Relaxed crystal structures

Li2MnI4 (I-42m), relaxed in r2SCAN+U:
{"group": "I-42m", "cell": {"a": 6.451, "c": 12.43}, "sites": [["Li", "4d", 0, 0.5, 0.25], ["Mn", "2a", 0, 0, 0], ["I", "8i", 0.2491, 0.2491, 0.1225]]}

Rb2MnI4 (P21/m), relaxed in r2SCAN+U:
{"group": "P2_1/m", "cell": {"a": 8.087, "b": 8.295, "c": 10.795, "beta": 116.42}, "sites": [["Rb", "2e", 0.1633, 0.75, 0.951], ["Rb", "2e", 0.6981, 0.75, 0.4281], ["Mn", "2e", 0.4222, 0.25, 0.2038], ["I", "2e", 0.3251, 0.25, 0.9282], ["I", "2e", 0.7904, 0.25, 0.3719], ["I", "4f", 0.2585, 0.9958, 0.2652]]}

MnThI6 (P-31c), relaxed in r2SCAN+U:
{"group": "P-31c", "cell": {"a": 7.527, "c": 14.55}, "sites": [["Th", "2c", "1/3", "2/3", 0.25], ["Mn", "2d", "2/3", "1/3", 0.25], ["I", "12i", 0.6605, 0.6464, 0.3698]]}

MnThI6 (R-3), relaxed in r2SCAN+U:
{"group": "R-3", "cell": {"a": 7.48, "c": 20.637}, "sites": [["Th", "3a", 0, 0, 0], ["Mn", "3b", 0, 0, 0.5], ["I", "18f", 0.3315, 0.3426, 0.0857]]}

MnThI6 (R-3), relaxed in r2SCAN+U:
{"group": "R-3", "cell": {"a": 13.56, "c": 7.381}, "sites": [["Th", "3a", 0, 0, 0], ["Mn", "3b", 0, 0, 0.5], ["I", "18f", 0.1768, 0.1747, 0.2641]]}

MnThI6 (C2/m), relaxed in r2SCAN+U:
{"group": "C2/m", "cell": {"a": 14.252, "b": 10.268, "c": 15.785, "beta": 136.58}, "sites": [["Th", "2a", 0, 0, 0], ["Th", "2c", 0, 0, 0.5], ["Mn", "4i", -0.0297, 0, 0.2315], ["I", "4i", 0.2038, 0, 0.2895], ["I", "4i", 0.2376, 0, 1.02], ["I", "4i", 0.2984, 0, 0.6584], ["I", "4g", 0, 0.2898, 0], ["I", "8j", -0.0402, 0.2107, 0.3305]]}

K2MnI4 (I-42m), relaxed in r2SCAN+U:
{"group": "I-42m", "cell": {"a": 8.592, "c": 11.319}, "sites": [["K", "4d", 0, 0.5, 0.25], ["Mn", "2a", 0, 0, 0], ["I", "8i", 0.1954, 0.1954, 0.1197]]}

RbLiMnI4 (I-4), relaxed in r2SCAN+U:
{"group": "I-4", "cell": {"a": 8.032, "c": 9.707}, "sites": [["Mn", "2a", 0, 0, 0], ["Li", "2c", 0, 0.5, 0.25], ["Rb", "2d", 0, 0.5, 0.75], ["I", "8g", 0.1771, 0.2662, 0.1025]]}

RbLiMnI4 (I-4), relaxed in r2SCAN+U:
{"group": "I-4", "cell": {"a": 7.988, "c": 9.396}, "sites": [["Mn", "2a", 0, 0, 0], ["Li", "2c", 0, 0.5, 0.25], ["Rb", "2b", 0, 0, 0.5], ["I", "8g", 0.1852, 0.2125, 0.1644]]}

RbNaMnI4 (I-4), relaxed in r2SCAN+U:
{"group": "I-4", "cell": {"a": 8.2, "c": 9.174}, "sites": [["Mn", "2a", 0, 0, 0], ["Na", "2c", 0, 0.5, 0.25], ["Rb", "2b", 0, 0, 0.5], ["I", "8g", 0.1988, 0.1927, 0.1659]]}

RbAgMnI4 (I-4), relaxed in r2SCAN+U:
{"group": "I-4", "cell": {"a": 7.978, "c": 9.454}, "sites": [["Mn", "2a", 0, 0, 0], ["Ag", "2c", 0, 0.5, 0.25], ["Rb", "2b", 0, 0, 0.5], ["I", "8g", 0.1907, 0.2079, 0.163]]}

RbCuMnI4 (I-4), relaxed in r2SCAN+U:
{"group": "I-4", "cell": {"a": 7.814, "c": 9.879}, "sites": [["Mn", "2a", 0, 0, 0], ["Cu", "2c", 0, 0.5, 0.25], ["Rb", "2b", 0, 0, 0.5], ["I", "8g", 0.1721, 0.2314, 0.1552]]}

MnThI6 (R3), relaxed in r2SCAN+U:
{"group": "R3", "cell": {"a": 7.536, "c": 21.675}, "sites": [["Th", "3a", 0, 0, 0], ["Mn", "3a", 0, 0, 0.333], ["I", "9b", 0.327, -0.0209, 0.0802], ["I", "9b", 0.0217, -0.3251, -0.0808]]}
